Relaxed surfaces of Ni2TiO4 (P4122)

Miller indices refer to the conventional cell with roughly a = 5.9 Å, c = 8.4 Å. A slab's termination, or an adsorbate's site, needn't be the most stable one. Unless it was free, the lattice is the bulk crystal's, which may come from another functional.

A (001) slab (32 Ni, 64 O and 16 Ti atoms), relaxed in r2SCAN with the first 54 atoms held:
112
Lattice="8.32 0 0 0 8.32 0 0 0 31.538" pbc="T T F"
O 7.176 0.913 12.528
O 1.071 3.166 12.512
O 3.016 5.073 12.528
O 5.231 7.326 12.512
O 5.213 2.98 12.643
Ni 3.149 3.059 12.594
O 1.053 7.14 12.643
Ni 7.309 7.219 12.594
Ti 5.284 1.081 12.658
Ti 1.124 5.241 12.658
O 3.271 0.999 12.791
O 7.431 5.159 12.791
Ni 8.249 2.071 13.664
Ni 4.089 6.231 13.664
O 5.154 1.071 14.617
O 3.246 3.016 14.632
O 0.994 5.231 14.617
O 7.406 7.176 14.632
O 1.18 1.053 14.748
Ni 5.261 3.149 14.699
O 5.34 5.213 14.748
Ni 1.101 7.309 14.699
Ti 3.079 1.124 14.763
Ti 7.239 5.284 14.763
O 7.321 3.271 14.896
O 3.161 7.431 14.896
Ni 2.089 4.089 15.769
Ni 6.249 8.249 15.769
O 3.089 0.994 16.722
O 5.304 3.246 16.737
O 7.249 5.154 16.722
O 1.144 7.406 16.737
Ni 1.011 1.101 16.804
Ni 5.171 5.261 16.804
O 7.267 1.18 16.853
Ti 7.195 3.079 16.868
O 3.107 5.34 16.853
Ti 3.036 7.239 16.868
O 0.889 3.161 17
O 5.049 7.321 17
Ni 4.231 2.089 17.874
Ni 0.071 6.249 17.874
O 0.913 1.144 18.842
O 7.326 3.089 18.826
O 5.073 5.304 18.842
O 3.166 7.249 18.826
Ni 7.219 1.011 18.908
Ni 3.059 5.171 18.908
Ti 1.081 3.036 18.972
O 2.98 3.107 18.957
Ti 5.241 7.195 18.972
O 7.14 7.267 18.957
O 5.159 0.889 19.105
O 0.999 5.049 19.105
Ni 6.195 0.066 7.952
O 7.391 1.285 8.318
O 5.336 3.202 8.341
O 2.981 0.839 8.373
O 7.128 5.099 8.383
O 3.2 5.477 8.443
O 1.045 7.447 8.351
Ni 1.042 1.075 8.473
Ni 5.134 5.178 8.467
O 5 7.225 8.547
O 0.807 3.066 8.632
Ti 7.152 3.299 8.682
Ti 2.852 7.278 8.672
Ni 4.162 2.022 9.288
Ni 0.011 6.213 9.357
Ni 7.231 1.035 10.506
O 0.886 1.148 10.468
Ti 1.164 3.079 10.464
O 3.029 3.089 10.527
O 7.298 3.094 10.518
Ni 3.056 5.166 10.472
O 5.064 5.328 10.473
O 3.141 7.24 10.526
O 7.148 7.274 10.531
Ti 5.263 7.213 10.573
O 5.161 0.9 10.659
O 0.994 5.064 10.66
Ni 2.032 0.115 11.6
Ni 6.194 4.257 11.611
Ni 6.151 4.158 19.943
Ni 1.948 8.278 19.911
O 1.044 3.148 20.93
O 7.174 0.882 20.969
O 3.158 0.983 21.039
Ni 3.121 3.05 21.018
O 3.081 5.099 21
O 5.191 7.299 20.964
Ti 5.303 0.995 21.113
O 5.174 2.93 21.077
O 7.38 5.101 21.124
Ti 1.221 5.213 21.092
O 0.986 7.087 21.088
Ni 7.268 7.17 21.056
Ni 8.163 2.059 22.108
Ni 4.154 6.199 22.294
Ti 2.964 0.885 22.873
O 4.928 1.113 22.954
O 1.035 5.204 22.989
Ti 7.176 5.159 22.969
Ni 5.062 3.076 23.077
O 7.443 6.95 23.127
Ni 1.038 7.292 23.093
O 1.109 1.041 23.173
O 3.062 2.9 23.151
O 5.36 4.95 23.175
O 2.993 7.419 23.251
O 7.688 3.343 23.502
Ni 1.298 3.366 23.619

A (110) slab (32 Ni, 64 O and 16 Ti atoms), relaxed in r2SCAN:
112
Lattice="8.419 0 0 0 8.32 0 0 0 31.1988" pbc="T T F"
Ni 7.336 2.063 7.833
O 6.558 5.242 8.21
O 8.305 7.158 8.25
O 0.14 3.256 8.257
O 6.159 0.876 8.368
Ni 4.134 1.071 8.45
O 2.177 1.269 8.398
O 4.034 3.036 8.375
O 1.866 5.015 8.373
Ni 6.343 7.194 8.378
O 4.338 7.398 8.437
Ti 2.224 3.141 8.62
Ti 8.403 5.356 8.57
Ni 5.31 4.202 9.207
Ni 1.054 8.315 9.245
Ti 4.197 7.148 10.208
O 4.396 0.877 10.446
O 6.309 2.961 10.398
Ni 8.364 3.128 10.387
O 0.028 5.19 10.411
Ni 2.097 5.261 10.437
O 4.163 5.271 10.444
O 6.216 7.343 10.385
Ti 6.327 1.046 10.458
O 8.298 1.052 10.47
O 1.979 3.243 10.456
O 2.252 7.315 10.498
Ni 3.19 2.057 11.396
Ni 7.326 6.272 11.572
O 6.458 0.982 12.368
O 8.297 2.987 12.39
O 4.101 7.248 12.409
O 2.006 1.002 12.518
Ti 0.087 1.102 12.542
Ni 6.273 3.06 12.46
Ni 4.205 5.179 12.49
O 2.156 5.346 12.498
Ti 2.188 7.231 12.54
O 0.185 7.438 12.456
O 4.227 3.13 12.619
O 6.223 5.064 12.593
Ni 1.044 4.098 13.487
Ni 5.227 0.033 13.558
O 0.022 1.042 14.439
O 2.024 7.413 14.439
Ti 4.241 3.054 14.517
O 6.201 3.166 14.537
Ti 6.349 5.226 14.486
O 6.356 7.128 14.542
Ni 8.409 7.298 14.504
Ni 2.08 1.103 14.598
O 4.381 5.059 14.587
O 8.313 5.217 14.612
O 4.116 1.162 14.679
O 2.263 3.166 14.699
Ni 3.144 6.249 15.521
Ni 7.353 2.071 15.678
O 6.473 5.154 16.5
O 8.325 7.158 16.519
O 4.103 3.103 16.587
O 0.171 3.261 16.611
Ni 6.29 7.217 16.601
Ni 4.199 1.022 16.695
O 2.147 1.192 16.657
Ti 2.14 3.094 16.713
O 1.992 5.154 16.661
Ti 0.031 5.266 16.682
O 6.233 0.907 16.76
O 4.232 7.278 16.76
Ni 1.017 8.287 17.641
Ni 5.254 4.221 17.712
O 2.014 3.256 18.606
O 0.017 5.19 18.579
O 4.395 0.882 18.743
Ti 6.397 1.089 18.659
O 6.366 2.974 18.701
Ni 8.414 3.141 18.709
Ni 2.063 5.26 18.739
Ti 4.297 7.218 18.657
O 6.216 7.318 18.681
O 8.311 1.072 18.79
O 4.087 5.333 18.809
O 2.249 7.338 18.831
Ni 3.117 2.048 19.627
Ni 7.4 6.263 19.803
O 6.462 1.005 20.701
O 6.189 5.076 20.743
Ti 2.118 7.274 20.741
O 4.089 7.268 20.728
O 2.007 0.977 20.814
O 8.372 3.049 20.755
O 4.237 3.13 20.788
Ni 6.306 3.059 20.762
Ni 4.154 5.192 20.812
O 2.1 5.359 20.801
O 0.187 7.443 20.753
Ti 8.406 1.172 20.991
Ni 5.263 0.005 21.954
Ni 1.101 4.118 21.992
Ti 4.193 2.964 22.629
Ti 6.433 5.179 22.578
Ni 8.344 7.249 22.749
O 0.129 0.922 22.762
Ni 2.134 1.126 22.821
O 6.076 3.305 22.826
O 8.243 5.284 22.824
O 6.387 7.051 22.801
O 1.949 7.444 22.831
O 4.095 1.162 22.949
O 4.349 5.063 22.942
O 2.348 3.078 22.989
Ni 3.126 6.257 23.366

A (001) slab (32 Ni, 64 O and 16 Ti atoms), relaxed in r2SCAN with the first 50 atoms held:
112
Lattice="8.32 0 0 0 8.32 0 0 0 30.6646" pbc="T T F"
O 7.176 0.913 12.528
O 1.071 3.166 12.512
O 3.016 5.073 12.528
O 5.231 7.326 12.512
O 5.213 2.98 12.643
Ni 3.149 3.059 12.594
O 1.053 7.14 12.643
Ni 7.309 7.219 12.594
Ti 5.284 1.081 12.658
Ti 1.124 5.241 12.658
O 3.271 0.999 12.791
O 7.431 5.159 12.791
Ni 8.249 2.071 13.664
Ni 4.089 6.231 13.664
O 5.154 1.071 14.617
O 3.246 3.016 14.632
O 0.994 5.231 14.617
O 7.406 7.176 14.632
O 1.18 1.053 14.748
Ni 5.261 3.149 14.699
O 5.34 5.213 14.748
Ni 1.101 7.309 14.699
Ti 3.079 1.124 14.763
Ti 7.239 5.284 14.763
O 7.321 3.271 14.896
O 3.161 7.431 14.896
Ni 2.089 4.089 15.769
Ni 6.249 8.249 15.769
O 3.089 0.994 16.722
O 5.304 3.246 16.737
O 7.249 5.154 16.722
O 1.144 7.406 16.737
Ni 1.011 1.101 16.804
Ni 5.171 5.261 16.804
O 7.267 1.18 16.853
Ti 7.195 3.079 16.868
O 3.107 5.34 16.853
Ti 3.036 7.239 16.868
O 0.889 3.161 17
O 5.049 7.321 17
Ni 4.231 2.089 17.874
Ni 0.071 6.249 17.874
O 0.913 1.144 18.842
O 7.326 3.089 18.826
O 5.073 5.304 18.842
O 3.166 7.249 18.826
Ni 7.219 1.011 18.908
Ni 3.059 5.171 18.908
O 2.98 3.107 18.957
O 7.14 7.267 18.957
Ni 5.882 0.398 7.98
Ni 1.722 4.558 7.98
O 2.966 0.919 8.286
O 7.346 1.378 8.291
O 5.244 3.299 8.309
O 7.126 5.079 8.286
O 3.186 5.538 8.291
O 1.084 7.459 8.309
Ni 0.995 1.101 8.423
Ni 5.155 5.261 8.423
O 0.794 3.122 8.56
O 4.954 7.282 8.56
Ti 7.037 3.289 8.695
Ti 2.877 7.449 8.695
Ni 4.3 1.925 9.215
Ni 0.14 6.085 9.215
O 0.89 1.175 10.428
O 5.05 5.335 10.428
Ni 7.229 1.032 10.499
O 3.008 3.111 10.488
O 7.275 3.1 10.52
Ni 3.069 5.192 10.499
O 3.115 7.26 10.52
O 7.168 7.271 10.488
Ti 1.173 3.06 10.561
Ti 5.333 7.22 10.561
O 5.161 0.891 10.678
O 1.001 5.051 10.678
Ni 2.016 0.118 11.616
Ni 6.176 4.278 11.616
Ti 1.08 3.041 18.989
Ti 5.24 7.201 18.989
O 5.18 0.87 19.104
O 1.02 5.03 19.104
Ni 6.121 4.126 19.928
Ni 1.961 8.286 19.928
O 7.223 0.934 21
O 3.179 0.979 21.044
O 5.152 2.895 21.034
Ni 3.129 3.043 21.027
O 1.031 3.133 20.961
O 3.063 5.094 21
O 7.339 5.139 21.044
O 0.992 7.055 21.034
Ni 7.289 7.203 21.027
O 5.191 7.293 20.961
Ti 5.363 0.982 21.136
Ti 1.203 5.142 21.136
Ni 8.263 2.041 22.274
Ni 4.103 6.201 22.274
Ti 2.966 0.985 22.871
Ti 7.126 5.145 22.871
O 5.019 1.074 22.963
Ni 5.188 3.037 23.035
O 0.859 5.234 22.963
Ni 1.028 7.197 23.035
O 1.111 0.782 23.109
O 3.287 2.83 23.063
O 5.271 4.942 23.109
O 7.447 6.99 23.063
O 7.086 3.221 23.175
O 2.926 7.381 23.175

A (111) slab (48 Ni, 96 O and 24 Ti atoms), relaxed in r2SCAN with the first 64 atoms held:
168
Lattice="8.32 0 0 0 18.7814 0 0 0 25.8886" pbc="T T F"
O 3.089 7.892 10.938
Ni 1.011 8.013 10.878
O 7.249 17.282 10.938
Ni 5.171 17.403 10.878
Ni 7.309 3.263 10.987
Ni 3.149 12.654 10.987
O 1.053 3.272 11.08
O 5.213 12.663 11.08
Ni 6.249 6.566 11.47
Ni 2.089 15.957 11.47
O 5.073 0.468 11.742
O 0.913 9.859 11.742
Ni 1.101 5.19 11.839
O 3.161 5.42 11.817
Ni 5.261 14.581 11.839
O 7.321 14.811 11.817
Ni 3.059 0.469 11.891
O 7.406 5.072 11.929
Ni 7.219 9.86 11.891
O 3.246 14.462 11.929
O 0.999 0.592 12.087
O 5.159 9.982 12.087
Ni 4.089 3.785 12.347
Ni 8.249 13.176 12.347
O 1.144 7.061 12.654
O 5.304 16.451 12.654
Ti 1.124 2.445 12.789
O 5.049 7.259 12.847
Ti 5.284 11.835 12.789
O 0.889 16.65 12.847
O 3.016 2.253 12.881
O 7.431 2.527 12.921
Ti 3.036 7.103 12.863
O 7.176 11.644 12.881
O 3.271 11.918 12.921
Ti 7.195 16.494 12.863
Ni 6.231 1.012 13.208
Ni 2.071 10.403 13.208
O 0.994 4.196 13.666
O 5.34 4.305 13.74
Ti 7.239 4.351 13.682
O 3.166 8.864 13.721
O 5.154 13.587 13.666
O 1.18 13.696 13.74
Ti 3.079 13.741 13.682
O 7.326 18.255 13.721
Ti 5.241 8.971 13.834
O 7.14 8.99 13.763
Ti 1.081 18.362 13.834
O 2.98 18.38 13.763
Ni 0.071 7.567 14.196
Ni 4.231 16.958 14.196
O 1.071 1.395 14.584
O 3.107 6.249 14.558
Ni 5.171 6.17 14.608
O 5.231 10.785 14.584
Ni 1.011 15.56 14.608
O 7.267 15.639 14.558
Ni 3.149 1.421 14.717
O 7.249 6.049 14.667
Ni 7.309 10.811 14.717
O 3.089 15.44 14.667
O 5.213 1.429 14.809
O 1.053 10.82 14.809
O 5.372 5.272 7.353
O 0.768 3.54 8.099
Ni 5.231 7.021 8.119
O 4.928 12.998 8.137
O 3.198 7.036 8.241
O 7.633 7.226 8.173
Ni 1.389 7.394 8.245
O 3.061 16.487 8.203
O 5.404 2.431 8.35
Ni 1.093 16.58 8.347
O 7.461 16.652 8.281
Ni 7.496 2.617 8.393
O 1.205 11.911 8.448
Ni 3.335 12.088 8.428
Ni 6.78 18.369 8.44
Ni 0.027 5.302 8.538
Ni 4.207 14.825 8.559
Ti 5.194 4.273 8.756
O 5.384 8.862 8.83
O 1.253 18.425 8.858
O 4.985 18.423 9.048
O 0.91 9.056 9.052
Ti 3.089 18.067 9.136
Ti 7.155 8.743 9.177
O 7.431 13.815 9.169
O 3.318 4.349 9.256
O 2.8 13.773 9.265
Ni 2.016 2.906 9.36
O 7.028 4.242 9.367
Ni 6.183 12.296 9.364
Ti 0.943 13.492 9.414
O 7.157 1.1 9.624
O 3.184 1.335 9.899
Ti 3.224 6.117 9.888
O 5.139 6.126 9.926
O 1.19 6.184 9.919
Ti 1.073 10.668 9.946
O 7.369 10.671 9.851
O 0.922 15.459 9.937
Ti 7.196 15.61 9.872
Ti 5.049 1.516 10.035
O 3.038 10.86 9.987
O 5.327 15.532 9.988
Ni 4.234 9.375 10.403
Ni 0.179 18.753 10.485
O 7.267 8.089 10.896
O 3.094 17.481 10.878
O 5.278 3.105 10.953
O 1.056 12.525 10.96
Ni 1.986 4.801 15.187
Ni 6.192 14.193 15.204
Ni 5.22 3.345 15.541
O 5.098 8.028 15.521
O 3.085 12.91 15.53
O 0.94 17.451 15.482
O 3.152 3.293 15.562
O 7.291 3.604 15.581
Ni 3.107 8.036 15.598
O 7.359 12.654 15.574
Ni 1.074 12.779 15.558
Ni 7.223 17.415 15.569
O 1.076 8.166 15.711
O 5.141 17.624 15.695
Ni 8.196 1.9 16.039
Ni 4.191 11.432 16.144
O 5.23 5.237 16.46
O 1.103 14.612 16.454
O 7.191 0.388 16.64
O 3.101 9.867 16.634
O 7.472 10.021 16.638
Ti 1.119 10.16 16.578
O 4.99 14.745 16.616
O 3.199 0.629 16.682
Ti 5.26 0.704 16.67
Ti 7.122 5.154 16.769
O 0.94 5.432 16.76
Ni 6.344 8.567 16.787
Ti 2.983 14.535 16.796
Ti 2.996 2.514 17.227
Ti 5.01 16.682 17.245
Ni 1.934 17.844 17.168
Ti 0.883 7.275 17.279
Ti 7.29 12.107 17.339
O 6.885 16.334 17.307
O 1.151 2.311 17.422
O 4.974 2.368 17.358
O 7.356 7.096 17.391
O 0.892 11.74 17.41
O 3.189 16.374 17.409
O 2.979 7.078 17.555
O 5.496 11.651 17.575
Ni 3.919 5.457 17.779
Ni 0.029 15.306 17.939
Ni 5.202 13.501 18.143
Ni 0.956 4.058 18.195
Ni 3.091 8.842 18.216
O 1.2 8.872 18.239
Ni 7.429 17.981 18.207
O 5.335 18.259 18.2
O 7.425 4.428 18.315
O 7.198 13.637 18.284
O 3.329 13.672 18.289
O 2.9 4.037 18.392
O 0.727 17.102 18.423

A (112) slab (32 Ni, 64 O and 16 Ti atoms), relaxed in r2SCAN with the first 44 atoms held:
112
Lattice="8.32 0 0 0 11.8365 0 0 0 26.4241" pbc="T T F"
Ni 5.261 0.838 11.523
O 7.249 3.686 11.518
Ni 5.171 3.82 11.5
O 3.107 3.91 11.478
Ni 0.071 5.276 11.549
O 3.166 6.656 11.507
Ni 2.071 8.278 11.505
O 3.246 0.698 11.57
O 7.321 1.064 11.574
Ni 2.089 2.261 11.606
Ti 5.241 6.722 11.648
O 7.14 6.762 11.586
O 7.176 9.559 11.586
Ti 5.284 9.77 11.558
Ni 8.249 11.181 11.562
O 3.271 9.806 11.711
O 5.304 2.357 12.886
O 5.073 5.3 12.902
O 5.231 8.207 12.932
O 5.154 11.156 12.943
Ni 3.059 5.254 13.043
O 1.18 11.236 13.048
Ti 3.079 11.297 13.007
Ti 7.195 2.331 13.097
O 0.889 2.484 13.131
Ni 7.309 8.19 13.066
O 1.053 8.17 13.156
O 0.999 5.308 13.268
O 7.267 0.986 14.437
O 3.089 0.762 14.477
Ni 1.011 0.896 14.459
Ni 4.231 2.351 14.508
O 7.326 3.732 14.466
O 2.98 3.838 14.545
Ni 6.231 5.354 14.464
O 3.016 6.635 14.545
Ti 1.124 6.846 14.517
Ni 4.089 8.257 14.521
O 7.406 9.61 14.529
Ni 1.101 9.75 14.481
O 3.161 9.976 14.533
Ti 1.081 3.798 14.607
Ni 6.249 11.173 14.565
O 7.431 6.882 14.669
O 0.963 11.198 7.508
O 7.455 6.841 8.524
O 2.982 3.883 8.637
Ti 1.095 0.676 8.729
O 2.937 0.867 8.661
O 7.45 0.961 8.736
O 7.442 3.759 8.676
O 2.94 6.627 8.656
Ni 0.987 6.731 8.732
O 2.903 9.638 8.674
O 7.433 9.621 8.668
Ti 1.011 9.777 8.713
Ni 3.989 2.35 8.817
Ni 1.064 3.797 8.796
Ni 6.471 5.369 8.786
Ni 6.493 11.19 8.77
Ni 3.947 8.153 8.869
O 0.927 8.245 9.95
O 0.947 2.272 9.994
Ti 7.24 2.439 9.973
Ti 3.126 5.249 9.966
O 1.136 5.284 9.994
Ni 7.24 8.171 10.008
O 1.125 11.162 10.05
Ni 3.194 11.153 10.021
O 5.329 2.319 10.103
O 5.094 5.369 10.124
O 5.215 11.108 10.166
O 5.188 8.23 10.28
O 1.158 11.269 15.844
O 0.919 2.394 15.873
O 1.08 5.285 15.894
O 0.971 8.219 15.919
Ti 7.175 8.342 15.851
Ni 7.204 2.348 15.956
Ni 3.204 5.263 15.971
Ti 3.094 11.23 16.003
O 5.307 8.313 16.076
O 5.034 11.301 16.104
O 5.188 2.44 16.221
O 5.275 5.265 16.194
O 3.229 0.931 17.221
O 7.087 0.798 17.281
O 7.264 9.718 17.341
Ni 1.951 2.317 17.512
O 3.217 3.838 17.456
O 3.129 6.768 17.487
O 7.332 6.99 17.475
O 2.953 9.98 17.5
Ni 0.136 11.326 17.483
O 7.353 3.728 17.58
Ti 5.416 3.873 17.585
Ni 0.148 5.326 17.634
Ni 5.222 6.84 17.566
Ni 5.05 9.818 17.589
Ti 5.207 0.883 17.654
Ni 1.881 8.343 17.715
O 1.017 0.917 18.617
Ni 7.662 2.054 18.636
Ti 3.015 5.289 18.578
Ti 7.329 8.412 18.669
Ni 2.732 11.591 18.688
O 5.594 2.33 18.788
O 4.709 11.412 18.83
O 4.911 5.174 18.886
O 5.506 8.379 18.959
O 1.348 5.045 19.115
O 0.702 8.677 19.21
